Relaxed crystal structures

Ni6InTe2 (I4mm), relaxed in PBEsol:
{"group": "I4mm", "cell": {"a": 3.738, "c": 19.049}, "sites": [["Ni", "2a", 0, 0, 0], ["Ni", "2a", 0, 0, 0.3081], ["Ni", "4b", 0, 0.5, 0.0949], ["Ni", "4b", 0, 0.5, 0.4038], ["In", "2a", 0, 0, 0.4991], ["Te", "2a", 0, 0, 0.1782], ["Te", "2a", 0, 0, 0.8137]]}

YNiHg (Cmcm), relaxed in r2SCAN:
{"group": "Cmcm", "cell": {"a": 3.743, "b": 16.643, "c": 3.884}, "sites": [["Y", "4c", 0, 0.0966, 0.25], ["Ni", "4c", 0, 0.4591, 0.25], ["Hg", "4c", 0, 0.2973, 0.25]]}
